Relaxed structures: GaAs0.875Sb0.125/MgS on GaAs(110)

Each layer is strained to the substrate's lattice, and an alloy is one quasirandom cell.

A superlattice of the two layers (As28Ga32Mg32S32Sb4), relaxed in r2SCAN:
128
Lattice="7.9917 0 0 0 11.302 0 0 0 32.1959" pbc="T T T"
As 5.992 10.009 0.949
As 2.001 4.324 0.966
As 5.99 4.332 1.007
As 2 10.003 1.009
Ga 0.002 0.077 1.111
Ga 3.994 0.085 1.077
Ga 0.01 5.69 1.07
Ga 3.986 5.702 1.09
Ga 6 8.575 2.905
As 0.017 1.621 3.025
As 3.978 1.627 2.972
Ga 1.993 3.056 3.03
As 0.017 7.209 2.968
As 3.977 7.212 3.009
Ga 1.988 8.656 3.033
Ga 5.998 3.025 3.061
Ga 3.898 0.166 4.914
Ga 7.99 5.868 5.023
Sb 6.008 10.017 5.04
Ga 0.079 0.256 5.057
As 1.981 4.443 5.062
As 6.013 4.438 5.07
Ga 3.998 5.834 5.059
As 1.969 10.024 5.063
As 0.021 1.608 7.105
Sb 3.987 1.586 7.069
Ga 1.923 3.104 7.115
Ga 6.082 3.08 7.103
As 0.015 7.209 7.097
As 3.982 7.207 7.106
Ga 1.999 8.651 7.114
Ga 5.993 8.582 7.191
Ga 0.007 0.179 9.121
As 1.986 4.429 9.148
As 6.008 4.427 9.146
Ga 0.013 5.828 9.124
Ga 3.984 5.81 9.117
As 1.983 10.032 9.149
Ga 3.995 0.102 9.193
As 6.013 10.03 9.156
As 0.016 1.605 11.124
As 3.981 1.602 11.123
As 0.015 7.203 11.124
As 3.982 7.21 11.124
Ga 6.009 8.565 11.099
Ga 1.996 3.026 11.15
Ga 5.998 3.004 11.16
Ga 1.983 8.633 11.16
Ga 3.896 0.208 13.102
Ga 0.085 0.287 13.178
As 1.991 4.439 13.179
As 6.004 4.435 13.171
Ga 3.998 5.846 13.165
Ga 0 5.854 13.154
As 1.973 10.046 13.176
Sb 6.006 10.051 13.213
Ga 6.067 2.977 15.133
Ga 1.997 8.543 15.129
As 0.029 1.571 15.244
Ga 1.936 3.029 15.179
As 0.025 7.123 15.236
As 3.969 7.126 15.241
Sb 3.979 1.504 15.318
Ga 5.994 8.458 15.253
S 6.015 4.15 17.234
S 1.966 9.715 17.229
Mg 0 11.195 17.233
S 1.976 4.159 17.284
Mg 3.991 5.541 17.273
Mg 0.003 5.577 17.295
S 6.027 9.704 17.295
Mg 3.997 11.059 17.418
Mg 1.994 2.648 19.232
Mg 5.998 2.661 19.211
Mg 1.989 8.296 19.245
S 7.988 1.249 19.266
S 3.999 1.255 19.337
S 0.001 6.905 19.329
S 3.995 6.91 19.296
Mg 6.002 8.288 19.294
S 2 4.062 21.234
S 5.992 4.065 21.224
S 1.999 9.729 21.231
Mg 0.002 5.463 21.284
Mg 3.994 5.475 21.267
S 5.993 9.734 21.259
Mg 0 11.14 21.258
Mg 3.995 11.137 21.308
S 0 1.251 23.249
Mg 1.997 2.659 23.233
Mg 5.995 2.661 23.227
Mg 1.997 8.31 23.226
Mg 5.995 8.305 23.239
S 3.996 1.258 23.28
S 0.001 6.898 23.259
S 3.995 6.899 23.251
S 1.997 4.078 25.218
S 5.994 4.078 25.218
Mg 0.001 5.484 25.248
Mg 3.995 5.485 25.244
S 1.997 9.726 25.218
S 5.995 9.729 25.218
Mg 0 11.139 25.243
Mg 3.995 11.134 25.256
S 0 1.251 27.24
S 3.995 1.254 27.24
Mg 1.997 2.659 27.201
Mg 5.994 2.66 27.206
S 0.001 6.898 27.239
S 3.995 6.898 27.239
Mg 1.997 8.307 27.204
Mg 5.995 8.301 27.192
S 1.998 4.086 29.173
S 5.994 4.086 29.182
Mg 0 5.482 29.235
Mg 3.995 5.484 29.24
S 1.996 9.732 29.181
S 5.996 9.735 29.153
Mg -0.001 11.132 29.236
Mg 3.996 11.125 29.223
S 3.998 1.281 31.202
S 7.99 1.282 31.232
Mg 2 2.693 31.175
Mg 5.992 2.708 31.197
S 3.997 6.941 31.231
S 7.99 6.939 31.222
Mg 1.997 8.365 31.203
Mg 5.994 8.364 31.163
